Relaxed surfaces of Hg4TeSe3 (Pmn21)

Miller indices refer to the conventional cell with roughly a = 9.0 Å, b = 7.8 Å, c = 7.4 Å. A slab's termination, or an adsorbate's site, needn't be the most stable one. Unless it was free, the lattice is the bulk crystal's, which may come from another functional.

A (110) slab with Hg4Se2Te2 beyond the crystal's formula (20 Hg, 14 Se and 6 Te atoms), relaxed in r2SCAN+rVV10:
40
Lattice="7.231 0 0 0 11.656 0 0 0 27.7405" pbc="T T F"
Se 2.834 1.706 7.08
Te 6.412 10.624 7.364
Hg 0.378 1.404 7.81
Te 2.834 6.011 8.189
Hg 3.877 11.29 8.222
Hg 3.481 3.435 8.982
Se 6.299 3.304 9.089
Hg 0.344 5.591 9.235
Hg 0.143 9.94 9.862
Se 2.8 9.904 10.15
Hg 3.722 7.291 10.456
Se 6.407 7.508 10.61
Hg 0.06 2.339 11.419
Se 2.754 2.532 11.403
Hg 3.713 0.098 11.877
Se 6.39 11.546 11.86
Se 2.798 6.627 12.871
Hg 0.125 6.738 13
Hg 3.559 4.099 13.425
Te 6.385 4.119 13.384
Hg 7.175 10.888 14.315
Te 2.769 10.868 14.356
Hg 3.741 8.249 14.741
Se 6.413 8.36 14.87
Hg 0.098 3.232 15.863
Se 2.775 3.441 15.881
Se 6.37 0.799 16.337
Hg 3.675 0.992 16.322
Se 2.791 7.479 17.13
Hg 0.107 7.695 17.285
Se 6.415 5.083 17.591
Hg 3.759 5.047 17.878
Hg 3.96 9.396 18.506
Se 2.684 0.027 18.651
Hg 7.097 11.552 18.759
Hg 0.262 3.697 19.518
Te 6.449 8.976 19.551
Hg 3.993 1.927 19.931
Te 2.796 4.362 20.377
Se 6.449 1.625 20.66

A (110) slab with Hg4Se2Te2 beyond the crystal's formula (36 Hg, 26 Se and 10 Te atoms), relaxed in r2SCAN+rVV10:
72
Lattice="7.231 0 0 0 23.312 0 0 0 27.7405" pbc="T T F"
Se 2.828 1.717 7.095
Te 6.407 22.285 7.361
Hg 0.375 1.41 7.826
Te 2.85 5.983 8.212
Hg 3.877 22.954 8.217
Te 2.778 17.56 8.317
Hg 3.467 3.421 9.034
Se 6.393 14.918 8.955
Se 6.289 3.304 9.101
Hg 0.357 5.59 9.231
Hg 0.24 17.248 9.356
Hg 3.933 15.448 9.648
Se 2.872 10.031 9.727
Hg 0.095 21.589 9.863
Se 2.766 21.606 10.158
Hg 3.482 7.53 10.434
Hg 3.727 19.077 10.426
Se 6.307 7.496 10.553
Hg 0.487 9.705 10.575
Se 6.39 19.207 10.712
Hg 0.205 14.078 11.201
Hg 0.017 2.347 11.437
Se 2.725 2.508 11.433
Se 2.834 14.031 11.537
Hg 3.713 11.369 11.778
Se 6.408 11.619 11.833
Hg 3.736 0.099 11.922
Se 6.394 23.197 11.89
Se 2.765 6.662 12.841
Se 2.786 18.263 12.868
Hg 0.08 6.796 12.964
Hg 0.112 18.289 13.092
Hg 3.552 4.13 13.387
Te 6.372 4.165 13.374
Te 6.397 15.682 13.375
Hg 3.55 15.76 13.47
Hg 7.165 10.883 14.271
Te 2.782 10.961 14.366
Te 2.756 22.478 14.367
Hg 7.168 22.513 14.354
Hg 3.727 8.354 14.648
Hg 3.695 19.847 14.776
Se 6.401 8.38 14.873
Se 6.38 19.981 14.899
Hg 0.12 3.232 15.818
Se 2.779 3.446 15.851
Se 2.793 15.024 15.908
Hg 0.097 15.274 15.962
Se 6.449 12.612 16.204
Se 6.341 0.823 16.308
Hg 3.632 0.984 16.303
Hg 3.821 12.564 16.54
Se 2.775 7.436 17.029
Hg 4.102 16.938 17.166
Se 2.692 19.147 17.188
Hg 0.112 7.566 17.315
Hg 7.098 19.113 17.307
Se 6.382 5.036 17.582
Hg 3.711 5.054 17.877
Se 6.487 16.612 18.014
Hg 0.317 11.195 18.093
Hg 3.856 9.395 18.385
Hg 3.972 21.053 18.509
Se 2.674 0.027 18.64
Hg 7.083 23.221 18.706
Se 2.778 11.725 18.785
Te 6.394 9.083 19.423
Hg 0.261 3.689 19.523
Te 6.465 20.66 19.528
Hg 3.99 1.921 19.915
Te 2.792 4.358 20.379
Se 6.443 1.614 20.645

A (110) slab (16 Hg, 12 Se and 4 Te atoms), relaxed in r2SCAN+rVV10:
32
Lattice="7.231 0 0 0 11.656 0 0 0 24.8096" pbc="T T F"
Te 2.808 10.914 6.866
Se 6.386 8.218 7.501
Hg 0.27 10.538 7.836
Hg 3.932 8.796 8.18
Se 2.855 3.368 8.286
Hg 3.461 0.894 9.039
Se 6.284 0.849 9.122
Hg 0.476 3.04 9.146
Hg 0.166 7.419 9.776
Se 2.813 7.365 10.052
Hg 3.719 4.727 10.32
Se 6.403 4.953 10.412
Se 2.742 11.63 11.437
Hg 0.034 0.015 11.501
Te 6.387 9.054 11.911
Hg 3.544 9.098 11.952
Hg 7.159 4.222 12.858
Te 2.772 4.266 12.898
Hg 3.649 1.649 13.309
Se 6.358 1.689 13.373
Se 2.787 8.366 14.398
Hg 0.103 8.592 14.49
Se 6.428 5.955 14.758
Hg 3.781 5.9 15.034
Se 2.668 0.815 15.688
Hg 4.092 10.28 15.664
Hg 7.077 0.769 15.771
Se 6.47 9.952 16.523
Hg 0.317 4.523 16.63
Hg 3.886 2.781 16.974
Se 2.77 5.102 17.309
Te 6.423 2.405 17.944

A (110) slab with Hg6Se2Te4 beyond the crystal's formula (38 Hg, 26 Se and 12 Te atoms), relaxed in r2SCAN+rVV10:
76
Lattice="7.231 0 0 0 23.312 0 0 0 27.7405" pbc="T T F"
Se 2.779 1.634 7.136
Te 6.239 10.71 7.219
Te 6.304 22.306 7.337
Hg 0.313 1.404 7.85
Te 2.793 5.99 8.301
Te 2.71 17.549 8.274
Hg 3.801 22.887 8.353
Se 6.37 14.85 8.831
Hg 3.456 3.379 8.993
Hg 4.376 10.208 8.982
Se 6.249 3.338 9.064
Hg 0.68 10.126 9.171
Hg 0.254 5.654 9.28
Hg 0.177 17.183 9.34
Hg 3.953 15.441 9.547
Hg 0.115 21.396 9.701
Hg 3.69 19.121 10.317
Se 2.694 21.611 10.306
Se 6.323 7.648 10.503
Hg 3.747 6.918 10.7
Se 2.633 9.767 10.704
Se 6.345 19.138 10.702
Hg 7.102 13.88 11.163
Se 2.655 2.525 11.441
Hg 7.143 2.39 11.45
Se 2.635 14.217 11.472
Se 6.362 11.425 11.732
Se 6.341 23.209 11.739
Hg 3.735 0.206 12.105
Hg 3.874 12.049 12.227
Hg 0.104 7.017 12.84
Se 2.814 18.26 12.828
Se 2.721 6.502 13.054
Hg 0.199 18.307 13.141
Te 6.342 15.705 13.231
Te 6.333 4.27 13.326
Hg 3.515 15.755 13.548
Hg 3.557 3.873 13.55
Hg 7.13 10.888 14.192
Hg 7.173 22.769 14.191
Te 2.717 22.373 14.414
Te 2.727 10.938 14.509
Hg 3.815 8.336 14.599
Se 6.336 20.14 14.687
Se 6.429 8.383 14.912
Hg 3.72 19.626 14.9
Hg 0.258 14.594 15.514
Hg 0.119 3.125 15.635
Se 2.726 3.434 16.001
Se 2.747 15.218 16.008
Se 6.271 0.806 16.299
Hg 3.527 0.94 16.29
Se 6.251 12.426 16.268
Hg 3.486 12.762 16.577
Se 2.73 7.505 17.038
Se 6.249 16.876 17.037
Hg 0.132 19.725 17.04
Se 2.708 18.995 17.237
Se 6.309 5.032 17.435
Hg 0.074 7.522 17.424
Hg 3.731 5.247 18.039
Hg 0.337 11.202 18.194
Hg 3.792 9.46 18.401
Hg 3.87 20.989 18.46
Hg 4.296 16.517 18.569
Se 2.634 23.305 18.676
Hg 7.071 23.264 18.748
Hg 0.761 16.435 18.759
Se 2.754 11.793 18.909
Hg 0.185 3.755 19.388
Te 6.409 20.653 19.44
Te 6.326 9.094 19.466
Hg 3.929 1.927 19.891
Te 2.689 4.337 20.404
Te 2.624 15.933 20.522
Se 6.395 1.697 20.604

A (110) slab with Hg6SeTe3 beyond the crystal's formula (42 Hg, 28 Se and 12 Te atoms), relaxed in r2SCAN+rVV10:
82
Lattice="11.656 0 0 0 14.462 0 0 0 32.3365" pbc="T T F"
Hg 7.682 1.501 7.836
Se 6.72 11.7 9.331
Se 6.709 4.486 9.371
Te 3.958 0.857 9.676
Te 3.98 8.12 9.652
Hg 6.457 14.181 10.018
Hg 6.42 6.942 10.138
Hg 4.646 3.391 10.484
Te 11.014 4.44 10.483
Hg 4.653 10.669 10.484
Te 11.005 11.721 10.472
Hg 8.443 3.713 11.231
Hg 8.427 11.086 11.259
Se 8.311 8.247 11.411
Se 8.28 0.955 11.503
Hg 10.564 6.923 11.524
Hg 10.603 14.193 11.571
Hg 3.283 7.145 12.141
Hg 3.308 14.373 12.188
Se 3.258 4.485 12.416
Se 3.247 11.711 12.415
Hg 0.64 10.766 12.707
Hg 0.652 3.567 12.754
Se 0.868 0.886 12.937
Se 0.844 8.093 12.897
Se 7.541 4.525 13.661
Hg 7.34 7.215 13.733
Se 7.514 11.733 13.697
Hg 7.297 14.403 13.835
Se 4.872 0.91 14.193
Hg 5.106 3.596 14.156
Se 4.882 8.102 14.16
Hg 5.067 10.772 14.153
Se 11.639 11.705 15.134
Se 11.619 4.492 15.162
Hg 0.084 7.166 15.301
Hg 0.086 14.371 15.316
Te 9.129 0.899 15.719
Hg 9.079 3.729 15.692
Te 9.119 8.128 15.692
Hg 9.12 10.955 15.703
Te 4.199 4.5 16.643
Hg 4.22 7.324 16.622
Te 4.196 11.757 16.62
Hg 4.228 0.129 16.656
Hg 1.573 3.536 17.031
Hg 1.587 10.77 17.027
Se 1.689 0.867 17.195
Se 1.699 8.099 17.181
Se 8.441 4.484 18.169
Hg 8.243 7.152 18.165
Se 8.45 11.759 18.15
Hg 8.227 14.448 18.201
Hg 6.022 10.796 18.505
Hg 5.986 3.591 18.598
Se 5.806 8.124 18.631
Se 5.783 0.904 18.686
Se 0.823 4.48 19.434
Se 0.798 11.73 19.407
Hg 1.032 7.157 19.6
Hg 1.009 14.407 19.609
Se 10.077 8.098 19.891
Se 10.063 0.867 19.951
Hg 10.043 3.531 20.191
Hg 10.01 10.756 20.155
Hg 2.751 3.31 20.812
Hg 2.727 10.574 20.766
Se 5.041 11.808 20.838
Se 5.013 4.625 20.92
Hg 4.878 0.109 21.117
Hg 4.895 7.455 21.07
Hg 8.678 7.057 21.825
Te 2.315 8.097 21.847
Te 2.309 0.832 21.87
Hg 8.669 14.235 21.88
Hg 6.907 3.33 22.202
Hg 6.861 10.563 22.316
Te 9.345 4.513 22.678
Te 9.362 11.695 22.669
Se 6.609 0.877 22.983
Se 6.609 8.078 22.989
Hg 5.643 12.346 24.502

A (110) slab with Hg4Se4 beyond the crystal's formula (20 Hg, 16 Se and 4 Te atoms), relaxed in r2SCAN+rVV10:
40
Lattice="7.231 0 0 0 11.656 0 0 0 27.7382" pbc="T T F"
Se 2.836 10.072 7.044
Se 6.408 7.464 7.517
Hg 0.42 9.711 7.824
Hg 3.978 8.063 8.202
Se 2.811 2.563 8.289
Hg 3.461 0.109 8.994
Hg 0.418 2.147 9.132
Se 6.29 11.586 9.125
Hg 0.208 6.856 9.854
Se 2.831 6.525 10.007
Hg 3.573 3.774 10.446
Te 6.374 4.226 10.472
Te 2.777 10.831 11.539
Hg 7.172 10.788 11.553
Hg 3.719 8.18 11.871
Se 6.402 8.261 11.905
Hg 0.101 3.245 12.895
Se 2.78 3.398 12.927
Se 6.39 0.834 13.459
Hg 3.716 0.98 13.506
Hg 0.101 7.345 14.233
Se 2.774 7.492 14.279
Se 6.396 4.927 14.811
Hg 3.717 5.08 14.843
Se 2.787 0.065 15.833
Hg 0.103 0.145 15.867
Te 6.393 9.15 16.2
Hg 3.556 9.193 16.185
Te 2.758 4.099 17.266
Hg 7.188 4.551 17.292
Se 6.447 1.8 17.731
Hg 3.824 1.469 17.885
Hg 4.033 6.178 18.606
Se 2.674 8.396 18.613
Hg 7.077 8.216 18.744
Se 6.427 5.763 19.45
Hg 0.362 0.262 19.537
Hg 4.036 10.27 19.914
Se 2.792 0.862 20.222
Se 6.451 9.909 20.694

A (110) slab with Hg6Se2Te2 beyond the crystal's formula (22 Hg, 14 Se and 6 Te atoms), relaxed in r2SCAN+rVV10:
42
Lattice="7.231 0 0 0 11.656 0 0 0 32.3365" pbc="T T F"
Hg 5.682 7.728 7.849
Se 2.674 6.748 9.314
Te 6.318 3.988 9.677
Hg 0.197 6.494 10.056
Hg 3.766 4.693 10.43
Te 2.708 11.028 10.468
Hg 3.418 8.455 11.209
Se 6.193 8.305 11.533
Hg 0.241 10.591 11.555
Hg 0.031 3.347 12.195
Se 2.702 3.267 12.356
Hg 3.641 0.662 12.72
Se 6.312 0.877 12.913
Se 2.684 7.526 13.65
Hg 0.021 7.312 13.85
Hg 3.611 5.07 14.108
Se 6.293 4.882 14.217
Se 2.698 11.641 15.133
Hg 0.024 0.092 15.297
Hg 3.468 9.115 15.652
Te 6.292 9.134 15.74
Te 2.677 4.185 16.597
Hg 7.083 4.205 16.685
Hg 3.64 1.571 17.04
Se 6.313 1.678 17.204
Se 2.678 8.438 18.119
Hg 7.226 8.249 18.229
Hg 3.637 6.007 18.487
Se 6.3 5.793 18.686
Se 2.697 0.786 19.424
Hg 0.025 1.001 19.616
Se 6.318 10.052 19.981
Hg 3.646 9.972 20.141
Hg 3.856 2.729 20.782
Se 2.577 5.015 20.804
Hg 7.033 4.865 21.127
Te 6.324 2.292 21.869
Hg 0.151 8.627 21.906
Hg 3.813 6.825 22.28
Te 2.702 9.331 22.659
Se 6.29 6.571 23.022
Hg 2.066 5.591 24.488

A (110) slab with Hg10Se8 beyond the crystal's formula (42 Hg, 32 Se and 8 Te atoms), relaxed in r2SCAN+rVV10:
82
Lattice="11.656 0 0 0 14.462 0 0 0 32.6401" pbc="T T F"
Hg 10.958 1.485 8.016
Se 10.087 4.486 9.492
Se 10.098 11.688 9.45
Se 7.459 0.865 9.991
Se 7.488 8.117 9.965
Hg 9.763 14.135 10.17
Hg 9.751 6.903 10.32
Hg 8.094 3.292 10.618
Hg 8.091 10.557 10.619
Se 2.579 4.461 10.737
Se 2.572 11.738 10.726
Hg 0.135 3.735 11.405
Hg 0.115 11.116 11.428
Hg 2.134 6.844 11.579
Se 11.613 8.257 11.609
Hg 2.175 14.123 11.615
Se 11.576 0.964 11.668
Hg 6.861 7.074 12.291
Hg 6.92 14.299 12.346
Se 6.536 4.448 12.421
Se 6.533 11.685 12.42
Te 4.26 0.914 12.943
Hg 3.784 3.707 12.907
Te 4.228 8.134 12.909
Hg 3.775 10.933 12.872
Te 10.85 4.505 13.949
Hg 10.797 7.338 14.027
Te 10.817 11.712 13.982
Hg 10.776 0.072 14.102
Hg 8.194 3.602 14.293
Hg 8.152 10.761 14.291
Se 8.269 0.907 14.391
Se 8.261 8.09 14.361
Hg 3.241 7.188 15.334
Hg 3.239 14.4 15.343
Se 3.398 4.51 15.382
Se 3.417 11.726 15.36
Se 0.848 0.899 15.949
Hg 0.97 3.579 15.936
Se 0.837 8.125 15.929
Hg 1.001 10.8 15.931
Se 7.487 4.504 16.715
Hg 7.336 7.177 16.7
Se 7.481 11.752 16.687
Hg 7.339 14.434 16.713
Se 4.912 0.886 17.275
Hg 5.08 3.561 17.297
Se 4.921 8.119 17.265
Hg 5.093 10.796 17.305
Se 0.061 11.754 18.244
Se 0.061 4.474 18.284
Hg 0.157 7.145 18.331
Hg 0.147 14.45 18.365
Hg 9.205 10.934 18.541
Hg 9.184 3.709 18.614
Te 9.137 0.88 18.696
Te 9.16 8.109 18.652
Te 4.098 4.521 19.723
Hg 4.553 7.319 19.749
Te 4.065 11.759 19.704
Hg 4.537 0.09 19.756
Se 1.79 0.833 20.246
Se 1.791 8.07 20.194
Hg 1.401 10.683 20.292
Hg 1.471 3.461 20.352
Se 8.369 4.637 21.03
Hg 6.158 10.503 21.024
Se 8.404 11.817 20.976
Hg 6.184 3.234 21.063
Hg 8.191 0.134 21.241
Hg 8.211 7.487 21.205
Se 5.748 0.852 21.918
Se 5.753 8.116 21.901
Hg 0.243 6.946 22.002
Hg 0.223 14.135 22.043
Hg 10.236 3.293 22.326
Hg 10.214 10.515 22.466
Se 0.865 11.706 22.649
Se 0.841 4.509 22.676
Se 9.89 0.879 23.16
Se 9.888 8.067 23.178
Hg 9.028 12.329 24.624

A (110) slab with Hg6Se4 beyond the crystal's formula (22 Hg, 16 Se and 4 Te atoms), relaxed in r2SCAN+rVV10:
42
Lattice="7.231 0 0 0 11.656 0 0 0 32.6401" pbc="T T F"
Hg 5.722 11.005 8.024
Se 2.691 10.124 9.451
Se 6.306 7.477 9.987
Hg 0.249 9.79 10.216
Hg 3.873 8.128 10.578
Se 2.687 2.581 10.72
Hg 3.381 0.14 11.415
Hg 0.309 2.159 11.606
Se 6.184 11.598 11.689
Hg 0.105 6.921 12.34
Se 2.727 6.552 12.377
Hg 3.482 3.809 12.864
Te 6.275 4.258 12.928
Te 2.692 10.825 13.956
Hg 7.1 10.793 14.113
Hg 3.624 8.157 14.265
Se 6.301 8.268 14.403
Hg 7.225 3.252 15.343
Se 2.674 3.419 15.347
Hg 3.604 1.001 15.901
Se 6.283 0.856 15.967
Hg 7.22 7.324 16.739
Se 2.667 7.469 16.674
Se 6.289 4.906 17.293
Hg 3.61 5.073 17.297
Se 2.686 0.057 18.237
Hg 0.008 0.168 18.375
Hg 3.485 9.189 18.528
Te 6.307 9.156 18.684
Te 2.659 4.067 19.713
Hg 7.098 4.516 19.776
Hg 3.721 1.404 20.301
Se 6.343 1.773 20.263
Hg 3.925 6.166 21.034
Se 2.568 8.383 20.951
Hg 6.997 8.185 21.225
Se 6.302 5.744 21.92
Hg 0.257 0.197 22.062
Hg 3.864 10.191 22.425
Se 2.691 0.848 22.653
Se 6.306 9.858 23.189
Hg 2.107 8.976 24.616

A (110) slab with Hg10 beyond the crystal's formula (26 Hg, 12 Se and 4 Te atoms), relaxed in r2SCAN+rVV10:
42
Lattice="7.231 0 0 0 11.656 0 0 0 32.3365" pbc="T T F"
Hg 3.098 2.984 8.889
Hg 5.836 0.86 9.471
Hg 0.896 5.624 10.067
Hg 3.883 6.083 10.169
Hg 5.76 3.763 10.525
Te 2.697 11.017 10.478
Se 6.365 8.387 11.144
Hg 0.142 10.787 11.508
Hg 3.824 8.814 11.688
Se 2.685 3.374 12.202
Hg 3.495 0.89 12.672
Hg 0.21 3.086 12.877
Se 6.198 0.801 13.165
Hg 0.034 7.504 13.424
Se 2.71 7.49 13.676
Hg 3.632 4.946 14.065
Se 6.31 5.077 14.229
Se 2.684 11.574 15.095
Hg 0.048 11.625 15.57
Te 6.335 9.006 15.689
Hg 3.515 9.071 15.698
Hg 7.13 4.249 16.638
Te 2.72 4.313 16.648
Hg 3.663 1.694 16.767
Se 6.3 1.745 17.241
Se 2.694 8.242 18.108
Hg 0.016 8.373 18.271
Se 6.325 5.83 18.66
Hg 3.649 5.815 18.912
Se 2.582 0.863 19.172
Hg 3.825 10.233 19.459
Hg 7.111 0.774 19.664
Se 6.301 9.945 20.135
Hg 0.209 4.506 20.649
Hg 3.758 2.533 20.829
Se 2.75 4.932 21.193
Hg 2.145 9.556 21.812
Te 6.312 2.302 21.858
Hg 0.267 7.236 22.167
Hg 4.511 7.696 22.27
Hg 2.22 0.804 22.865
Hg 6.713 10.335 23.448

A (110) slab (24 Hg, 18 Se and 6 Te atoms), relaxed in r2SCAN+rVV10:
48
Lattice="7.231 0 0 0 11.656 0 0 0 30.7919" pbc="T T F"
Se 2.741 2.926 7.18
Hg 4.477 1.235 7.679
Hg 0.871 1.382 7.656
Se 6.354 11.296 7.882
Se 2.825 6.748 8.538
Te 6.343 4.091 8.865
Hg 0.389 6.525 9.298
Hg 3.635 4.491 9.565
Te 2.76 10.87 9.797
Hg 3.516 8.275 10.57
Hg 0.109 10.734 10.62
Se 6.275 8.295 10.666
Hg 0.025 3.237 11.322
Se 2.698 3.308 11.676
Hg 3.664 0.783 11.866
Se 6.327 0.889 12.208
Hg 0.013 7.322 12.985
Se 2.704 7.509 12.984
Se 6.351 4.865 13.374
Hg 3.698 5.098 13.459
Se 2.751 11.629 14.309
Hg 0.119 0.122 14.62
Te 6.332 9.159 14.893
Hg 3.511 9.136 14.972
Hg 7.126 4.184 15.819
Te 2.717 4.161 15.899
Hg 3.735 1.542 16.172
Se 6.367 1.69 16.483
Hg 0.083 8.221 17.333
Se 2.735 8.454 17.418
Se 6.319 5.81 17.808
Hg 3.628 5.997 17.807
Se 2.712 0.774 18.584
Hg 0.048 0.881 18.926
Se 6.313 10.012 19.115
Hg 3.64 10.083 19.47
Se 2.659 5.025 20.126
Hg 3.725 2.585 20.171
Hg 7.132 5.044 20.221
Te 6.375 2.45 20.995
Hg 0.019 8.829 21.227
Hg 4.004 6.794 21.494
Te 2.727 9.229 21.927
Se 6.44 6.572 22.253
Se 2.739 2.024 22.909
Hg 4.487 0.282 23.136
Hg 0.861 0.428 23.113
Se 6.356 10.393 23.612

A (100) slab (16 Hg, 12 Se and 4 Te atoms), relaxed in r2SCAN+rVV10 with the first 16 atoms held:
32
Lattice="7.231 0 0 0 7.6298 0 0 0 29.7472" pbc="T T F"
Se 6.415 1.336 11.536
Hg 3.736 1.397 11.536
Te 2.81 6.375 11.536
Hg 7.222 6.434 11.536
Hg 0.163 2.586 13.672
Se 6.442 5.079 13.715
Se 2.827 2.551 13.763
Hg 3.779 5.043 13.805
Hg 3.606 1.196 15.942
Te 6.425 1.255 15.942
Hg 0.12 6.233 15.942
Se 2.799 6.294 15.942
Se 2.827 2.551 18.121
Hg 3.779 5.043 18.078
Hg 0.163 2.586 18.211
Se 6.442 5.079 18.168
Te 6.435 1.388 6.859
Se 2.792 6.263 6.958
Hg 3.871 0.864 7.728
Hg 0.346 6.675 7.751
Hg 3.732 5.171 9.145
Hg 0.089 2.433 9.266
Se 2.789 2.614 9.361
Se 6.405 5.025 9.406
Hg 3.962 1.038 19.968
Hg 0.225 6.753 19.978
Se 6.51 1.501 20.491
Te 2.902 6.175 20.495
Hg 1.018 3.666 22.282
Hg 4.637 3.864 22.313
Se 2.913 2.097 22.515
Se 6.532 5.439 22.474

A (212) slab (32 Hg, 24 Se and 8 Te atoms), relaxed in r2SCAN+rVV10 with the first 28 atoms held:
64
Lattice="11.3989 0 0 -4.587 16.2512 0 0 0 24.8234" pbc="T T F"
Se 6.217 1.037 10.825
Se 7.885 5.035 10.856
Te -1.782 9.09 10.861
Se -0.072 13.171 10.884
Hg 0.006 1.12 11.459
Hg 1.548 5.245 11.534
Hg 3.33 9.469 11.484
Hg 5.057 13.4 11.613
Se 2.185 2.661 11.725
Te 3.917 6.733 11.724
Se -4.069 14.78 11.744
Se 5.628 10.797 11.753
Hg 1.118 15.126 12.282
Hg 7.247 2.938 12.379
Hg 9.029 6.846 12.445
Hg -0.643 11.093 12.458
Se 1.63 10.124 13.45
Te 9.616 1.926 13.485
Se -0.072 6.006 13.508
Se 3.298 14.122 13.48
Hg 3.33 2.305 14.108
Hg 6.818 10.207 14.084
Hg 5.057 6.236 14.237
Hg -3.039 14.332 14.158
Se -2.402 11.748 14.35
Te -0.67 15.82 14.348
Se 5.628 3.633 14.378
Se 7.33 7.616 14.369
Se 5.005 3.9 7.996
Se -3.318 12.146 7.979
Te -1.395 16.208 8.139
Se 6.438 8.14 8.153
Hg 0.791 0.941 8.318
Hg 4.192 9.052 8.361
Te 4.445 13.709 8.788
Se 0.894 5.501 8.881
Se 10.037 1.852 9.143
Se 2.012 9.952 9.089
Hg 5.389 5.963 9.367
Hg 7.14 10.439 9.548
Hg -2.639 14.037 9.496
Hg 3.766 2.469 9.617
Hg 0.273 7.887 9.581
Hg 3.555 16.129 9.639
Hg 10.067 4.666 9.703
Hg 2.078 12.819 9.653
Hg 1.112 7.946 14.974
Hg 2.823 11.956 15.042
Hg -0.565 3.911 15.134
Hg 4.479 15.912 15.101
Se 3.232 6.649 16.14
Hg 7.316 2.831 16.235
Se 1.805 3.126 16.171
Hg -0.697 11.134 16.222
Se 6.707 14.842 16.208
Hg 0.842 0.864 16.274
Hg 9.001 6.927 16.284
Hg 4.226 8.892 16.347
Te 5.304 11.28 16.258
Hg 1.123 15.078 16.331
Se 9.131 4.477 17.116
Se 1.226 12.619 17.108
Se 7.542 0.436 17.178
Te -0.456 8.593 17.248

A (120) slab (24 Hg, 18 Se and 6 Te atoms), relaxed in r2SCAN+rVV10:
48
Lattice="7.231 0 0 0 19.2044 0 0 0 24.0618" pbc="T T F"
Se 6.428 16.559 7.056
Se 2.801 0.085 7.253
Se 6.391 5.037 7.782
Hg 4.018 17.068 7.769
Hg 0.399 18.646 7.932
Te 2.755 7.834 8.001
Te 6.476 12.487 8.409
Hg 3.944 5.429 8.566
Hg 0.216 7.154 8.849
Se 2.677 15.167 9.092
Hg 7.073 15.09 9.207
Hg 3.982 12.902 9.425
Hg 3.709 1.051 9.53
Se 6.398 1.03 9.66
Hg 0.072 3.586 9.767
Se 2.763 3.549 9.969
Hg 3.695 8.589 10.503
Se 6.375 8.686 10.685
Hg 0.07 11.312 10.743
Se 2.774 11.134 10.951
Hg 3.596 16.155 11.4
Se 6.333 16.144 11.506
Hg 7.154 18.705 11.715
Te 2.76 18.795 11.761
Hg 3.538 4.543 12.347
Te 6.375 4.453 12.3
Se 2.718 7.103 12.556
Hg 7.212 7.093 12.662
Se 6.389 12.114 13.111
Hg 3.686 11.935 13.318
Se 2.759 14.562 13.376
Hg 0.08 14.659 13.558
Se 6.378 0.494 14.093
Hg 3.688 0.457 14.295
Se 2.782 3.013 14.401
Hg 0.093 2.992 14.532
Hg 0.367 10.346 14.637
Hg 3.458 8.158 14.855
Se 6.293 8.08 14.97
Hg 3.832 16.094 15.212
Hg 0.329 17.819 15.496
Te 2.861 10.76 15.653
Hg 4.014 4.602 16.13
Te 6.37 15.414 16.06
Hg 0.403 6.18 16.293
Se 2.776 18.21 16.28
Se 6.416 3.958 16.809
Se 2.813 6.689 17.006

A (113) slab (40 Hg, 30 Se and 10 Te atoms), relaxed in r2SCAN+rVV10 with the first 31 atoms held:
80
Lattice="11.656 0 0 3.3269 18.7542 0 0 0 25.1138" pbc="T T F"
Te 10.81 12.603 10.499
Se 11.678 2.791 10.699
Hg 5.875 13.862 10.836
Hg 1.686 4.871 10.862
Se 6.636 11.299 11.062
Te 7.504 1.475 11.231
Hg 9.239 3.682 11.312
Se 2.538 9.994 11.578
Hg 13.397 12.535 11.578
Se 3.317 0.159 11.799
Hg 4.916 2.291 11.94
Hg 9.074 11.11 12.126
Se 10.002 8.61 12.186
Hg 0.783 0.831 12.363
Se 14.109 17.508 12.357
Te 5.816 7.281 12.723
Hg 4.972 9.954 12.656
Se 10.011 16.224 12.923
Hg 12.537 8.539 13.06
Hg 11.675 18.304 13.086
Se 1.641 5.977 13.286
Te 5.836 14.907 13.455
Hg 7.572 17.114 13.536
Se 9.199 4.672 13.802
Hg 8.403 7.213 13.802
Se 13.306 13.591 14.023
Hg 3.249 15.723 14.164
Se 5.008 3.288 14.41
Hg 4.08 5.788 14.35
Se 9.114 12.186 14.581
Hg 10.771 14.263 14.587
Se 9.049 1.743 7.002
Se 13.341 10.573 7.137
Se 4.934 0.269 7.555
Se 9.177 9.216 7.701
Te 4.16 17.787 7.995
Hg 8.584 3.848 8.145
Se 5.043 8.273 8.113
Hg 11.04 10.858 8.398
Hg 2.646 12.425 8.404
Hg 11.175 1.347 8.524
Se 11.564 16.434 8.642
Hg 7.388 0.15 8.652
Hg 4.47 2.375 8.677
Te 12.616 6.562 8.755
Hg 7.027 9.785 8.979
Hg 2.622 8.766 9.103
Se 7.459 15.157 9.198
Hg 6.601 17.641 9.369
Hg 10.289 7.707 9.634
Hg 13.878 16.799 9.74
Se 8.309 5.694 9.756
Hg 5.707 6.657 9.972
Se 3.312 14.124 10.063
Se 4.252 4.291 10.233
Hg 9.777 15.499 10.322
Te 0.395 1.974 14.978
Hg 11.522 4.977 15.04
Hg 2.693 11.428 15.138
Hg 3.046 1.849 15.251
Se 5.234 10.864 15.274
Hg 6.743 13.17 15.477
Se 8.296 0.587 15.601
Hg 7.502 3.666 15.599
Te 12.226 9.724 15.726
Hg 9.112 9.961 15.719
Se 7.65 18.36 15.994
Hg 14.089 18.496 16.056
Hg 5.674 8.467 16.287
Se 8.281 7.759 16.476
Hg 10.218 17.409 16.464
Hg 1.951 7.657 16.672
Hg 5.859 16.748 16.731
Se 3.374 16.253 16.854
Se 4.169 6.487 16.983
Te 9.935 14.917 17.436
Se 12.165 5.37 17.517
Se 7.411 14.544 17.67
Hg 9.741 5.045 17.97
Te 7.26 4.248 18.224
